Relaxed structures: amorphous Zr54Hf38Lu8 oxide

A learned potential made each cell by melting and quenching, and DFT then relaxed it at 0 K.

A cell of the glass, with its volume free (Hf13Lu2O65Zr18), relaxed in r2SCAN+rVV10:
98
Lattice="10.6322 0 0 0 10.6322 0 0 0 10.6322" pbc="T T T"
O 0.479 4.819 0.037
O 6.302 9.543 0.018
O 1.315 7.345 0.148
Zr 7.242 7.637 0.176
O 5.068 3.742 0.289
O 9.714 0.186 0.545
O 2.375 2.651 0.604
Zr 10.284 8.697 0.643
O 7.312 1.431 0.739
O 9.071 6.777 0.711
Zr 0.762 1.291 0.77
O 10.007 2.707 1.173
Hf 9.52 4.776 1.205
Zr 2.127 5.628 1.225
O 4.205 6.125 1.217
O 4.422 1.241 1.401
O 1.431 9.798 1.443
O 4.078 9.154 1.456
O 7.593 4.021 1.647
Hf 5.852 10.475 1.806
O 6.468 7.104 1.988
O 7.942 9.848 1.969
Zr 5.794 5.042 2.07
Lu 8.684 1.477 2.46
Hf 3.164 2.52 2.525
O 0.174 5.496 2.534
O 1.265 1.665 2.797
O 2.472 4.408 2.784
O 2.364 7.127 2.753
O 10.115 8.561 2.836
Hf 4.535 7.776 2.875
O 4.924 3.452 3.017
O 6.708 1.155 3.265
Zr 1.402 8.884 3.377
O 5.898 9.199 3.391
O 5.061 6.066 3.808
Zr 8.147 9.238 3.839
O 3.86 1.394 4.057
O 9.496 2.867 4.106
Hf 1.285 5.449 4.24
O 9.293 0.263 4.399
Hf 5.734 2.302 4.511
O 6.804 4.28 4.451
O 3.427 8.747 4.493
O 1.455 10.457 4.611
Zr 0.548 1.694 4.817
O 1.386 3.537 5.025
O 1.164 7.54 5.072
Zr 8.61 4.175 5.324
O 10.13 5.594 5.324
O 3.002 5.654 5.403
Zr 3.41 0.034 5.52
O 8.54 7.848 5.496
O 7.189 9.885 5.532
Hf 5.369 5.471 5.674
O 7.343 2.183 6.027
O 4.83 3.535 6.006
O 5.104 0.891 6.208
O 5.178 7.661 6.15
Zr 3.085 7.517 6.349
O 2.172 1.424 6.471
O 7.182 5.92 6.514
Zr 10.294 7.479 6.459
Zr 8.492 0.47 6.573
O 10.262 1.633 6.764
Lu 2.715 3.709 6.765
Hf 6.947 8.25 6.799
O 10.217 9.565 6.998
O 2.709 9.468 7.074
O 8.885 4.052 7.274
O 4.217 5.706 7.511
Zr 5.752 2.265 7.559
O 1.522 7.126 7.575
Zr 1.137 10.602 7.929
O 0.954 4.216 7.969
O 7.423 9.961 7.95
O 9.702 6.493 8.218
O 3.879 2.743 8.305
Hf 7.859 5.493 8.432
Zr 10.039 2.922 8.525
O 6.416 3.998 8.474
O 8.429 1.571 8.632
O 6.924 7.339 8.657
Hf 0.936 5.918 9.044
O 0.716 1.55 9.27
O 5.882 1.506 9.426
Zr 4.616 5.821 9.496
O 4.011 7.72 9.519
O 0.889 9.42 9.535
O 3.065 0.145 9.628
O 8.754 4.125 9.823
O 2.748 5.265 9.842
Hf 7.864 0.027 9.91
O 8.751 8.847 9.985
Zr 3.897 1.899 10.118
Hf 6.927 3.193 10.41
O 6.633 5.657 10.381
Hf 2.799 8.983 10.477

A cell of the glass, with its volume free (Hf13Lu2O65Zr18), relaxed in r2SCAN+rVV10:
98
Lattice="10.7256 0 0 0 10.7256 0 0 0 10.7256" pbc="T T T"
O 2.217 2.14 0.187
Zr 9.725 9.439 0.215
O 6.223 0.783 0.402
Hf 4.301 1.635 0.431
O 5.35 3.465 0.403
Zr 0.993 6.769 0.432
O 3.793 10.309 0.404
O 10.021 2.882 0.518
O 2.526 5.212 0.636
O 0.915 10.236 0.709
O 7.575 5.96 0.909
O 10.224 5.37 1.048
O 7.879 8.429 1.208
O 8.958 0.373 1.286
Zr 0.57 1.447 1.374
Lu 5.951 9.612 1.382
O 4.924 5.729 1.508
O 10.414 7.996 1.528
O 7.625 2.685 1.682
Hf 6.666 4.446 1.842
Zr 2.499 9.433 1.851
O 3.895 2.229 2.34
Zr 3.473 4.319 2.255
Hf 8.896 6.898 2.26
O 2.057 7.507 2.322
O 1.464 3.222 2.595
Hf 10.256 4.04 2.776
O 1.828 0.366 2.86
O 4.291 9.36 2.865
O 10.03 2.058 2.983
O 8.267 5.038 3.143
Zr 8.145 1.267 3.153
O 6.509 10.689 3.243
O 5.415 4.178 3.377
O 10.588 6.048 3.507
O 2.81 5.103 3.88
O 9.198 10.523 3.944
Zr 2.556 1.793 4.124
O 8.613 7.628 4.113
Hf 1.658 6.718 4.178
Hf 5.201 10.065 4.613
O 7.294 2.433 4.747
O 0.805 8.578 4.698
O 9.928 4.047 4.81
Zr 5.609 3.814 5.315
Hf 8.976 5.83 5.258
Zr 9.607 9.21 5.262
O 3.287 10.606 5.285
O 1.226 2.209 5.399
O 4.146 2.425 5.362
O 5.834 8.429 5.422
O 3.081 7.45 5.559
O 7.035 5.569 5.739
O 0.981 5.821 6.026
O 5.93 0.377 6.269
O 4.558 5.278 6.346
Hf 2.044 9.119 6.255
Zr 0.315 3.724 6.485
O 9.373 7.51 6.501
Zr 7.7 1.647 6.587
Hf 5.762 6.921 6.626
O 8.348 10.323 6.563
O 9.655 2.026 6.8
O 0.278 10.061 6.755
O 6.273 3.093 7.205
O 9.566 5.034 7.229
Hf 2.807 5.991 7.163
Lu 4.016 1.093 7.284
O 2.203 4.049 7.254
O 1.64 7.659 7.702
O 2.801 10.058 7.877
Hf 0.137 0.94 7.985
Zr 10.474 6.857 8.027
O 6.912 7.771 7.982
Zr 7.017 9.833 7.995
O 1.974 1.641 8.102
O 4.229 7.367 8.108
O 7.461 1.1 8.618
O 0.11 3.121 8.719
O 5.187 10.309 8.655
O 3.682 4.904 9.017
O 4.251 2.323 9.147
Zr 5.799 3.785 9.087
Zr 2.177 3.406 9.215
Zr 3.761 9.062 9.267
O 0.812 5.466 9.371
O 8.957 6.278 9.407
O 6.008 5.722 9.452
O 8.108 9.256 9.613
O 9.937 0.543 9.684
O 7.821 3.528 9.716
O 0.051 8.066 9.75
Hf 9.697 4.4 9.875
Zr 7.32 7.28 10.05
Zr 8.112 1.58 10.545
Hf 4.203 6.263 10.482
O 2.76 7.794 10.596
O 5.387 8.073 10.552

A cell of the glass, with its volume free (Hf13Lu2O65Zr18), relaxed in r2SCAN+rVV10:
98
Lattice="10.7382 0 0 0 10.7382 0 0 0 10.7382" pbc="T T T"
O 4.021 9.237 0.043
O 0.221 5.559 0.064
O 4.006 1.134 0.222
Lu 7.275 4.709 0.273
O 9.644 10.666 0.272
O 9.244 7.968 0.5
Hf 0.375 3.488 0.568
Zr 5.66 10.513 0.647
O 5.235 3.814 0.818
O 2.302 4.241 0.782
O 1.303 9.977 0.799
O 1.508 1.733 1.094
O 3.509 6.519 1.189
O 6.571 8.786 1.228
O 9.768 2.144 1.392
Hf 2.592 8.335 1.466
O 7.738 6.224 1.839
Zr 9.875 6.456 1.818
Hf 0.015 0.413 2.042
O 9.752 4.427 2.016
Zr 3.867 4.673 2.093
O 0.771 7.63 2.141
Zr 3.23 1.109 2.204
O 5.426 0.648 2.453
O 3.329 9.859 2.647
Hf 6.94 7.717 2.994
O 3.792 2.727 3.208
O 9.024 0.965 3.349
Zr 9.038 2.986 3.328
O 6.954 3.094 3.311
O 8.393 8.796 3.438
O 1.575 1.203 3.463
O 10.714 9.791 3.532
O 2.353 4.748 3.618
O 4.914 5.451 3.726
O 2.749 7.648 3.678
O 10.032 6.497 3.916
Hf 5.931 1.534 4.236
Zr 0.721 8.005 4.238
O 5.634 8.713 4.21
O 0.129 3.368 4.379
Zr 2.086 2.844 4.553
Hf 3.732 9.289 4.589
O 7.118 6.633 4.776
Hf 8.916 10.239 4.777
O 8.486 4.23 4.933
Zr 6.444 4.599 4.89
O 4.168 0.59 4.952
Zr 3.16 5.924 5.134
O 7.188 0.58 5.435
Zr 10.294 5.043 5.502
O 1.966 9.493 5.492
O 5.465 2.948 5.568
O 1.226 6.416 5.625
O 10.031 0.708 5.941
O 3.974 7.67 5.943
O 10.29 8.857 5.927
O 2.779 4.155 6.14
Hf 6.003 7.718 6.062
O 7.705 9.024 6.309
O 2.029 1.659 6.44
O 5.447 5.622 6.48
Zr 0.832 10.638 6.699
O 5.175 9.761 6.921
Hf 4.08 0.87 7.024
O 9.116 5.936 6.991
O 10.728 3.94 7.191
Zr 9.214 7.898 7.29
Hf 7.102 10.538 7.7
Hf 1.938 3.512 7.903
O 5.683 1.318 8.123
O 6.192 7.569 8.123
O 3.029 10.281 8.178
O 8.462 1.043 8.344
O 3.321 2.075 8.568
O 1.383 5.302 8.59
Zr 5.332 5.651 8.576
O 10.527 7.385 8.69
O 0.478 10.335 8.689
Hf 10.033 5.259 8.809
Zr 4.338 8.824 8.793
O 8.512 9.057 8.823
O 3.69 6.941 8.867
O 6.391 3.972 9.099
O 3.741 4.403 9.15
O 0.858 2.603 9.48
O 6.176 9.733 9.468
O 8.333 6.1 9.603
Zr 4.986 2.674 9.746
Lu 2.008 0.759 9.884
O 9.224 3.631 10.049
Zr 10.659 8.93 10.122
Zr 8.736 1.563 10.177
Hf 2.374 5.923 10.197
Zr 7.394 7.859 10.214
O 5.971 6.374 10.411
O 1.702 7.818 10.395
O 6.796 1.467 10.724

A cell of the glass, with its volume free (Hf13Lu2O65Zr18), relaxed in r2SCAN+rVV10:
98
Lattice="10.6067 0 0 0 10.6067 0 0 0 10.6067" pbc="T T T"
O 9.089 5.324 0.141
Zr 5.015 6.181 0.124
O 1.416 9.012 0.083
Hf 3.409 9.641 0.111
Zr 6.671 0.968 0.185
Zr 1.356 1.437 0.199
O 2.716 3.097 0.211
O 8.274 10.384 0.459
Zr 7.236 8.608 0.705
Zr 1.064 4.513 0.823
O 5.186 1.801 1.346
Hf 8.253 3.998 1.329
O 3.411 5.605 1.334
Zr 10.183 9.359 1.27
O 10.519 0.728 1.356
O 6.14 4.69 1.402
O 2.651 0.443 1.517
Hf 4.2 3.577 1.598
O 10.075 3.322 1.726
O 5.937 7.297 1.807
O 3.589 8.694 2.048
O 6.284 10.061 2.048
O 7.72 2.039 2.147
O 8.655 8.195 2.139
O 0.624 5.924 2.288
O 2.365 3.695 2.629
Zr 2.372 7.047 2.649
O 1.078 8.823 2.731
O 8.24 5.217 2.974
Hf 9.701 1.727 3.082
Zr 6.121 1.247 3.274
Zr 6.275 5.666 3.25
O 9.534 10.303 3.255
O 5.255 3.394 3.383
Zr 5.193 8.716 3.415
Zr 2.163 10.427 3.429
O 4.289 0.135 3.673
O 1.058 1.459 3.701
O 4.267 6.679 3.674
O 10.292 3.478 4.128
Hf 8.464 8.947 4.165
Zr 10.258 5.793 4.277
O 6.81 7.489 4.335
O 6.773 10.133 4.449
Hf 1.811 3.309 4.492
O 1.688 6.775 4.498
O 8.463 1.804 4.818
O 9.433 7.408 4.948
O 3.298 2.134 4.995
O 3.251 4.705 5.238
O 6.084 5.04 5.182
O 4.057 8.72 5.162
O 5.793 1.631 5.363
Hf 4.797 3.469 5.449
O 8.658 5.112 5.626
O 2.163 10.439 5.597
Hf 3.494 6.717 5.699
Hf 4.224 0.178 5.802
O 0.651 4.629 5.851
Hf 9.419 3.303 6.001
O 8.833 9.774 6.052
Zr 7.201 6.461 6.235
Zr 7.438 0.621 6.37
O 5.22 6.932 6.843
O 0.015 1.795 6.95
O 5.811 10.156 6.99
O 3.548 1.228 7.344
O 7.84 2.552 7.273
O 2.36 6.414 7.313
O 5.032 3.544 7.423
Zr 1.68 0.332 7.564
O 7.782 7.883 7.628
O 0.64 9.201 7.6
Zr 1.004 4.926 7.918
O 2.225 3.407 7.993
O 9.725 4.059 8
Hf 9.316 9.191 7.984
O 7.283 5.328 8.051
O 10.3 6.825 8.138
O 8.351 0.319 8.332
Lu 5.322 8.554 8.309
O 3.217 9.296 8.305
Hf 6.627 3.526 8.607
Hf 9.588 2.097 8.771
Zr 3.764 2.591 8.902
Lu 1.718 7.761 8.868
O 0.274 0.593 9.241
O 5.708 1.753 9.184
Zr 8.677 6.394 9.151
O 2.851 0.774 9.614
O 4.926 4.266 9.911
O 1.374 5.699 9.875
O 6.63 7.185 9.89
O 0.298 3.06 10.04
O 3.847 7.626 10.017
O 9.107 8.32 10.031
O 7.922 2.755 10.116
O 5.572 9.778 10.232
